Relaxed structures from a DFT study of the etch step (*N)Si(OH)3 + HF(g) → *NH + SiF(OH)3(g) (HF breaking the last Si-N back bond; once the site has reacted with 2 H2O) on β-Si3N4(0001) with 6.0 NH2 and 6.0 NH per nm²

They can include metastable forms and reference structures, such as a clean host or a free molecule. Learned potentials proposed many of the starting structures, and made any amorphous part.

A slab (FH49N68O3Si45), relaxed in r2SCAN+rVV10 with the first 60 atoms held:
166
Lattice="13.1581 0 0 -6.5791 11.3953 0 0 0 25" pbc="T T F"
H 10.91 0.98 6
H 6.86 1.36 6
H 1.97 1.46 6
H 4.33 4.77 6
H 0.28 5.16 6
H 8.55 5.26 6
H -2.25 8.57 6
H 6.86 8.96 6
H 1.97 9.06 6
H 4.55 1.87 6.36
H -0.66 2.73 6.36
H 9.27 3 6.36
H -2.03 5.66 6.36
H 5.92 6.52 6.36
H 2.69 6.8 6.36
H 4.55 9.46 6.36
H -0.66 10.32 6.36
H -3.89 10.6 6.36
N 8.77 0 7.2
Si 10.49 0.21 7.2
Si 7.73 1.38 7.2
Si 1.52 2.21 7.2
N -0.2 2.39 7.2
N 4.61 2.43 7.2
N 8.75 2.78 7.2
N 2.19 3.8 7.2
Si 3.91 4.01 7.2
Si 1.15 5.18 7.2
Si 8.1 6.01 7.2
N -1.97 6.22 7.2
N 6.38 6.19 7.2
N 2.17 6.58 7.2
N 8.768 7.6 7.2
Si -2.67 7.81 7.2
Si 7.73 8.98 7.2
Si 1.52 9.8 7.2
N -0.2 9.99 7.2
N 4.61 10.02 7.2
N -4.41 10.38 7.2
N 4.39 0 8.65
N 10.98 1.02 8.65
N 1.97 1.37 8.65
N 6.78 1.41 8.65
Si 5.06 1.59 8.65
Si -1.15 2.42 8.65
Si 9.25 3.59 8.65
N -2.19 3.8 8.65
N 4.41 4.82 8.65
N 0.2 5.2 8.65
N 8.55 5.17 8.65
Si -1.52 5.39 8.65
Si 5.43 6.22 8.65
Si 2.67 7.38 8.65
N 4.39 7.6 8.65
N -2.17 8.62 8.65
N 1.97 8.97 8.65
N 6.78 9 8.65
Si 5.06 9.19 8.65
Si -1.15 10.02 8.65
Si -3.91 11.18 8.65
Si 10.497 0.2 10.107
Si 7.742 1.385 10.1
Si 1.499 2.209 10.097
N -0.224 2.406 10.098
N 4.636 2.419 10.096
N 8.747 2.797 10.094
Si 3.922 3.998 10.117
Si 1.158 5.18 10.106
Si 8.079 6.008 10.102
N -1.942 6.224 10.095
N 6.353 6.187 10.1
N 2.178 6.583 10.091
N -4.385 7.594 10.13
Si -2.663 7.802 10.102
Si 7.74 8.986 10.105
Si 1.514 9.8 10.107
N -0.21 9.985 10.094
N 4.623 10.012 10.097
N -4.382 10.374 10.098
N 2.199 11.392 10.132
N 2.199 3.795 10.172
N 1.981 1.334 11.473
Si 5.095 1.583 11.549
Si -1.194 2.442 11.54
Si -1.5 5.384 11.549
N 10.994 1.007 11.563
N 6.811 1.404 11.557
Si 9.22 3.614 11.552
N 10.928 3.822 11.611
N 4.397 4.799 11.587
N 0.225 5.172 11.567
N 8.515 5.189 11.562
Si 5.409 6.209 11.564
Si 2.667 7.384 11.553
N 4.385 7.6 11.649
N -2.166 8.608 11.556
N 1.96 8.962 11.56
N 6.809 9.045 11.568
Si 5.083 9.186 11.557
Si -1.139 9.999 11.561
Si -3.88 11.188 11.552
N -2.164 11.387 11.658
H 2.19 1.974 12.236
N 4.585 2.458 12.914
N 8.745 2.728 12.938
N -2.033 6.25 12.93
N 6.431 6.273 12.931
N 2.175 6.444 12.891
N -0.137 9.991 12.946
N 4.58 10.051 12.938
Si 10.486 0.222 13.029
Si 7.729 1.352 13.027
N -0.293 2.625 12.977
Si 1.169 5.055 13.031
Si 8.119 6.048 13.013
Si -2.674 7.837 13.019
Si 7.731 9.009 13.04
Si 1.559 9.787 13.034
N -4.387 10.395 13
Si 3.954 4.034 13.094
H 0.318 1.862 13.239
N -4.378 7.639 13.177
N 2.204 11.387 13.184
N 2.265 3.8 13.542
H 9.48 2.733 13.641
H -2.495 5.626 13.593
H 6.101 6.973 13.597
H 4.178 9.417 13.627
H -3.587 10.24 13.621
H -0.486 10.661 13.63
H 4.399 1.851 13.705
H -0.952 2.747 13.738
H 2.793 6.574 13.685
H 1.78 0.535 14.122
H -0.503 6.157 14.214
N 6.744 1.273 14.439
N 8.684 5.208 14.416
N -2.226 8.728 14.423
N 6.73 8.913 14.441
N 2.138 8.967 14.433
N 10.944 1.067 14.475
N 4.588 4.766 14.531
H 5.513 5.166 14.473
N 0.199 5.459 14.464
H 8.342 4.267 14.555
H -1.252 8.941 14.581
H 6.08 9.671 14.591
O 1.417 1.257 14.673
H 6.133 2.035 14.689
H 1.838 8.043 14.713
H 11.911 1.035 14.775
Si 2.072 2.725 14.938
H -0.263 4.672 14.909
H 3.959 5.362 15.064
H 10.349 0.847 15.263
H 7.19 0.89 15.26
H 8.627 5.74 15.274
H 1.095 5.834 15.267
H -2.694 8.463 15.278
H 7.242 8.718 15.292
H 2.27 9.545 15.251
H 4.126 3.26 15.515
O 3.547 2.469 15.595
F 2.027 6.025 15.934
O 1.033 3.364 16.025
H 1.367 4.203 16.384

A slab (FH49N68O3Si45), relaxed in r2SCAN+rVV10 with the first 60 atoms held:
166
Lattice="13.1581 0 0 -6.5791 11.3953 0 0 0 25" pbc="T T F"
H 10.91 0.98 6
H 6.86 1.36 6
H 1.97 1.46 6
H 4.33 4.77 6
H 0.28 5.16 6
H 8.55 5.26 6
H -2.25 8.57 6
H 6.86 8.96 6
H 1.97 9.06 6
H 4.55 1.87 6.36
H -0.66 2.73 6.36
H 9.27 3 6.36
H -2.03 5.66 6.36
H 5.92 6.52 6.36
H 2.69 6.8 6.36
H 4.55 9.46 6.36
H -0.66 10.32 6.36
H -3.89 10.6 6.36
N 8.77 0 7.2
Si 10.49 0.21 7.2
Si 7.73 1.38 7.2
Si 1.52 2.21 7.2
N -0.2 2.39 7.2
N 4.61 2.43 7.2
N 8.75 2.78 7.2
N 2.19 3.8 7.2
Si 3.91 4.01 7.2
Si 1.15 5.18 7.2
Si 8.1 6.01 7.2
N -1.97 6.22 7.2
N 6.38 6.19 7.2
N 2.17 6.58 7.2
N 8.768 7.6 7.2
Si -2.67 7.81 7.2
Si 7.73 8.98 7.2
Si 1.52 9.8 7.2
N -0.2 9.99 7.2
N 4.61 10.02 7.2
N -4.41 10.38 7.2
N 4.39 0 8.65
N 10.98 1.02 8.65
N 1.97 1.37 8.65
N 6.78 1.41 8.65
Si 5.06 1.59 8.65
Si -1.15 2.42 8.65
Si 9.25 3.59 8.65
N -2.19 3.8 8.65
N 4.41 4.82 8.65
N 0.2 5.2 8.65
N 8.55 5.17 8.65
Si -1.52 5.39 8.65
Si 5.43 6.22 8.65
Si 2.67 7.38 8.65
N 4.39 7.6 8.65
N -2.17 8.62 8.65
N 1.97 8.97 8.65
N 6.78 9 8.65
Si 5.06 9.19 8.65
Si -1.15 10.02 8.65
Si -3.91 11.18 8.65
N 8.765 0.004 10.118
Si 10.482 0.202 10.098
Si 7.736 1.397 10.105
Si 1.502 2.213 10.095
N -0.221 2.402 10.087
N 4.636 2.422 10.099
N 8.756 2.802 10.1
Si 3.922 3.999 10.118
Si 1.154 5.184 10.126
Si 8.086 6.003 10.104
N -1.936 6.215 10.105
N 6.358 6.183 10.096
N 2.178 6.587 10.095
N -4.382 7.59 10.13
Si -2.658 7.796 10.105
Si 7.745 8.982 10.101
Si 1.508 9.811 10.096
N -0.214 9.982 10.093
N 4.619 10.017 10.091
N -4.379 10.368 10.095
N 2.199 3.801 10.179
N 10.97 1.007 11.544
N 2.012 1.335 11.453
Si -1.183 2.409 11.534
Si 2.679 7.415 11.535
N 1.967 8.981 11.544
Si -3.876 11.181 11.547
N 6.8 1.42 11.56
Si 5.083 1.582 11.558
Si 9.238 3.606 11.568
N 4.4 4.806 11.596
N 0.241 5.202 11.615
N 8.525 5.184 11.564
Si -1.491 5.381 11.572
Si 5.412 6.224 11.55
N 4.396 7.618 11.635
N -2.165 8.604 11.558
N 6.811 9.046 11.562
Si 5.089 9.207 11.552
Si -1.14 9.996 11.561
N -2.197 3.805 11.653
N -2.163 11.382 11.659
H 2.21 1.961 12.228
N -0.179 2.415 12.892
N 4.53 2.443 12.926
N 8.732 2.735 12.949
N -2.052 6.249 12.935
N 6.434 6.306 12.921
N 2.219 6.516 12.904
N -0.138 9.99 12.943
N 4.59 10.073 12.936
Si 10.482 0.242 13.024
Si 7.718 1.357 13.035
H 0.375 1.586 13.047
Si 8.13 6.05 13.013
Si -2.676 7.84 13.025
Si 7.733 9.016 13.034
Si 1.558 9.807 13.01
N -4.411 10.408 12.994
Si 3.923 4.022 13.078
Si 1.168 5.176 13.104
N -4.382 7.644 13.176
N 2.204 11.394 13.157
H 6.153 7.075 13.536
N 2.263 3.916 13.615
H -2.493 5.621 13.609
H 4.212 9.44 13.639
H -3.632 10.295 13.648
H -0.469 10.687 13.612
H 4.234 1.807 13.663
H -0.611 2.718 13.748
H 9.47 2.723 13.652
H 2.878 6.67 13.657
H 5.556 5.31 14.145
H 2.022 0.718 14.211
H -0.624 6.058 14.316
N 6.744 1.205 14.437
N 8.654 5.211 14.424
N -2.233 8.737 14.424
N 6.722 8.906 14.433
N 2.118 8.966 14.422
N 10.873 1.107 14.465
N 4.745 4.766 14.466
N 0.137 5.409 14.492
H 8.313 4.272 14.57
H 1.662 8.089 14.63
H -1.267 8.984 14.571
H 6.088 9.674 14.601
H 11.812 1.261 14.802
O 2.458 1.364 14.787
H 6.17 1.954 14.808
Si 1.979 2.905 15.046
H 4.144 5.347 15.04
H 7.235 0.781 15.213
H 10.257 0.915 15.242
H 0.01 3.796 15.305
H 5.193 3.886 15.327
H 0.664 5.712 15.306
H 8.601 5.745 15.281
H -2.698 8.486 15.284
H 7.229 8.677 15.278
H 2.143 9.546 15.25
O 0.429 2.937 15.544
F 5.485 3.143 16.101
O 2.871 3.457 16.281
H 3.8 3.18 16.389

A slab (FH49N68O3Si45), relaxed in r2SCAN+rVV10 with the first 60 atoms held:
166
Lattice="13.1581 0 0 -6.5791 11.3953 0 0 0 25" pbc="T T F"
H 10.91 0.98 6
H 6.86 1.36 6
H 1.97 1.46 6
H 4.33 4.77 6
H 0.28 5.16 6
H 8.55 5.26 6
H -2.25 8.57 6
H 6.86 8.96 6
H 1.97 9.06 6
H 4.55 1.87 6.36
H -0.66 2.73 6.36
H 9.27 3 6.36
H -2.03 5.66 6.36
H 5.92 6.52 6.36
H 2.69 6.8 6.36
H 4.55 9.46 6.36
H -0.66 10.32 6.36
H -3.89 10.6 6.36
N 8.77 0 7.2
Si 10.49 0.21 7.2
Si 7.73 1.38 7.2
Si 1.52 2.21 7.2
N -0.2 2.39 7.2
N 4.61 2.43 7.2
N 8.75 2.78 7.2
N 2.19 3.8 7.2
Si 3.91 4.01 7.2
Si 1.15 5.18 7.2
Si 8.1 6.01 7.2
N -1.97 6.22 7.2
N 6.38 6.19 7.2
N 2.17 6.58 7.2
N 8.768 7.6 7.2
Si -2.67 7.81 7.2
Si 7.73 8.98 7.2
Si 1.52 9.8 7.2
N -0.2 9.99 7.2
N 4.61 10.02 7.2
N -4.41 10.38 7.2
N 4.39 0 8.65
N 10.98 1.02 8.65
N 1.97 1.37 8.65
N 6.78 1.41 8.65
Si 5.06 1.59 8.65
Si -1.15 2.42 8.65
Si 9.25 3.59 8.65
N -2.19 3.8 8.65
N 4.41 4.82 8.65
N 0.2 5.2 8.65
N 8.55 5.17 8.65
Si -1.52 5.39 8.65
Si 5.43 6.22 8.65
Si 2.67 7.38 8.65
N 4.39 7.6 8.65
N -2.17 8.62 8.65
N 1.97 8.97 8.65
N 6.78 9 8.65
Si 5.06 9.19 8.65
Si -1.15 10.02 8.65
Si -3.91 11.18 8.65
N 8.763 0.003 10.127
Si 10.481 0.2 10.098
Si 7.734 1.398 10.104
Si 1.503 2.214 10.092
N -0.221 2.4 10.088
N 4.63 2.421 10.093
N 8.758 2.8 10.1
Si 3.921 4.001 10.119
Si 1.157 5.188 10.127
Si 8.085 6.004 10.102
N -1.936 6.216 10.104
N 6.36 6.183 10.093
N 2.177 6.592 10.098
N -4.382 7.592 10.132
Si -2.658 7.797 10.105
Si 7.742 8.982 10.103
Si 1.508 9.806 10.102
N -0.214 9.984 10.094
N 4.618 10.017 10.092
N -4.378 10.366 10.094
N 2.197 3.801 10.177
N 10.965 1.006 11.547
N 2.001 1.329 11.452
Si -1.181 2.406 11.531
Si 2.684 7.41 11.548
Si -3.879 11.179 11.544
N 6.793 1.433 11.56
Si 5.071 1.587 11.553
Si 9.246 3.611 11.561
N 4.403 4.803 11.588
N 0.242 5.204 11.616
N 8.542 5.188 11.558
Si -1.488 5.384 11.57
Si 5.416 6.218 11.553
N 4.4 7.615 11.631
N -2.164 8.607 11.558
N 1.96 8.977 11.556
N 6.811 9.057 11.564
Si 5.087 9.202 11.555
Si -1.14 10 11.56
N -2.189 3.805 11.653
N -2.167 11.383 11.659
H 2.2 1.962 12.22
N -0.184 2.383 12.906
N 4.493 2.441 12.915
N 8.75 2.735 12.943
N -2.053 6.249 12.933
N 6.456 6.294 12.895
N 2.243 6.51 12.924
N -0.141 10.002 12.944
N 4.579 10.07 12.936
Si 10.471 0.236 13.024
Si 7.719 1.37 13.022
Si 8.135 6.056 13.003
Si -2.671 7.842 13.023
Si 7.726 9.01 13.039
Si 1.553 9.803 13.027
N -4.41 10.409 12.999
H 0.287 1.501 13.057
Si 3.958 4.058 13.101
Si 1.168 5.196 13.105
N 8.767 0.008 13.181
N -4.374 7.65 13.182
H 4.142 1.796 13.617
H 9.501 2.701 13.631
N 2.259 3.91 13.595
H -2.506 5.623 13.6
H 2.998 6.5 13.608
H 6.096 6.941 13.595
H 4.183 9.437 13.631
H -3.616 10.268 13.631
H -0.488 10.678 13.624
H -0.671 2.665 13.741
H 1.989 0.621 14.151
H -0.649 6.017 14.302
N 6.706 1.308 14.419
N 4.626 4.933 14.413
H 5.614 5.131 14.399
N 8.673 5.215 14.414
N -2.219 8.738 14.425
N 6.726 8.916 14.441
N 2.136 8.981 14.424
N 10.865 1.102 14.472
H 8.363 4.262 14.534
N 0.134 5.398 14.493
H 6.052 2.063 14.568
H 1.869 8.023 14.593
H -1.241 8.938 14.572
H 6.065 9.662 14.599
H 11.807 1.226 14.815
O 2.345 1.303 14.753
Si 1.895 2.857 14.909
H 10.257 0.866 15.244
H 7.174 1.056 15.278
H 0.013 3.843 15.285
H 4.3 4.663 15.327
H 8.612 5.737 15.277
H 0.67 5.758 15.281
H -2.672 8.446 15.28
H 7.223 8.687 15.29
H 2.143 9.517 15.28
O 0.401 2.96 15.542
O 2.928 3.349 16.157
H 2.479 4.819 16.585
F 2.182 5.723 16.712
H 2.933 2.737 16.898

A slab (H46N68Si44), relaxed in r2SCAN+rVV10 with the first 60 atoms held:
158
Lattice="13.1581 0 0 -6.5791 11.3953 0 0 0 25" pbc="T T F"
H 10.91 0.98 6
H 6.86 1.36 6
H 1.97 1.46 6
H 4.33 4.77 6
H 0.28 5.16 6
H 8.55 5.26 6
H -2.25 8.57 6
H 6.86 8.96 6
H 1.97 9.06 6
H 4.55 1.87 6.36
H -0.66 2.73 6.36
H 9.27 3 6.36
H -2.03 5.66 6.36
H 5.92 6.52 6.36
H 2.69 6.8 6.36
H 4.55 9.46 6.36
H -0.66 10.32 6.36
H -3.89 10.6 6.36
N 8.77 0 7.2
Si 10.49 0.21 7.2
Si 7.73 1.38 7.2
Si 1.52 2.21 7.2
N -0.2 2.39 7.2
N 4.61 2.43 7.2
N 8.75 2.78 7.2
N 2.19 3.8 7.2
Si 3.91 4.01 7.2
Si 1.15 5.18 7.2
Si 8.1 6.01 7.2
N -1.97 6.22 7.2
N 6.38 6.19 7.2
N 2.17 6.58 7.2
N 8.768 7.6 7.2
Si -2.67 7.81 7.2
Si 7.73 8.98 7.2
Si 1.52 9.8 7.2
N -0.2 9.99 7.2
N 4.61 10.02 7.2
N -4.41 10.38 7.2
N 4.39 0 8.65
N 10.98 1.02 8.65
N 1.97 1.37 8.65
N 6.78 1.41 8.65
Si 5.06 1.59 8.65
Si -1.15 2.42 8.65
Si 9.25 3.59 8.65
N -2.19 3.8 8.65
N 4.41 4.82 8.65
N 0.2 5.2 8.65
N 8.55 5.17 8.65
Si -1.52 5.39 8.65
Si 5.43 6.22 8.65
Si 2.67 7.38 8.65
N 4.39 7.6 8.65
N -2.17 8.62 8.65
N 1.97 8.97 8.65
N 6.78 9 8.65
Si 5.06 9.19 8.65
Si -1.15 10.02 8.65
Si -3.91 11.18 8.65
N 8.769 0.006 10.128
Si 10.49 0.203 10.103
Si 7.739 1.397 10.101
Si 1.501 2.214 10.09
N -0.223 2.391 10.103
N 4.63 2.419 10.097
N 8.761 2.799 10.1
Si 3.92 4.002 10.112
Si 1.159 5.187 10.114
Si 8.088 6.002 10.103
N -1.953 6.213 10.099
N 6.364 6.191 10.094
N 2.181 6.59 10.099
N 8.774 7.59 10.133
Si -2.663 7.796 10.103
Si 7.737 8.976 10.103
Si 1.51 9.81 10.099
N -0.214 9.985 10.095
N 4.618 10.014 10.096
N -4.389 10.365 10.09
N 2.198 3.801 10.155
N 2.03 1.337 11.447
Si 5.076 1.573 11.546
Si -3.886 11.165 11.545
N 10.977 1.004 11.558
N 6.794 1.424 11.558
Si -1.165 2.403 11.576
Si 9.254 3.605 11.563
N 4.424 4.803 11.572
N 0.225 5.219 11.579
N 8.541 5.18 11.56
Si -1.498 5.388 11.564
Si 5.424 6.217 11.556
Si 2.675 7.412 11.552
N 4.393 7.606 11.646
N -2.168 8.6 11.556
N 1.96 8.981 11.552
N 6.802 9.029 11.562
Si 5.081 9.196 11.56
Si -1.147 9.991 11.559
N -2.183 3.802 11.665
N -2.17 11.377 11.662
H 2.44 1.972 12.121
N 4.5 2.436 12.914
N 8.751 2.73 12.943
N 6.44 6.247 12.924
N -2.03 6.256 12.938
N 2.179 6.558 12.946
N -0.15 9.989 12.945
N 4.567 10.062 12.941
Si 10.466 0.235 13.028
Si 7.723 1.365 13.016
N -0.246 2.319 13
Si 8.128 6.032 13.013
Si -2.679 7.836 13.024
Si 7.725 8.991 13.033
Si 1.545 9.8 13.02
N -4.42 10.372 12.966
H 0.521 1.667 13.051
Si 3.955 4.054 13.064
Si 1.139 5.206 13.057
N -4.382 7.624 13.185
N 2.179 11.393 13.174
N 2.264 3.949 13.358
H 9.508 2.663 13.625
H 1.89 3.037 13.56
H -2.472 5.624 13.606
H 2.933 6.532 13.629
H 6.092 6.913 13.613
H 4.177 9.427 13.636
H -0.509 10.647 13.634
H 4.309 1.812 13.689
H -0.245 3.079 13.668
H -3.687 10.344 13.673
N 6.714 1.324 14.428
N 0.104 5.108 14.432
N 8.683 5.197 14.422
N -2.231 8.727 14.437
N 6.721 8.898 14.438
N 2.111 8.987 14.439
N 10.822 1.116 14.469
H 8.4 4.235 14.54
N 4.522 4.893 14.453
H -0.644 5.78 14.522
H 11.763 1.439 14.625
H 6.165 2.153 14.609
H 5.499 5.107 14.573
H 1.78 8.048 14.601
H -1.245 8.888 14.59
H 6.082 9.666 14.587
H 10.387 0.754 15.306
H 7.22 1.059 15.263
H 4.046 4.686 15.318
H 0.583 4.949 15.307
H 8.615 5.719 15.284
H -2.684 8.406 15.281
H 7.234 8.688 15.284
H 2.065 9.545 15.28
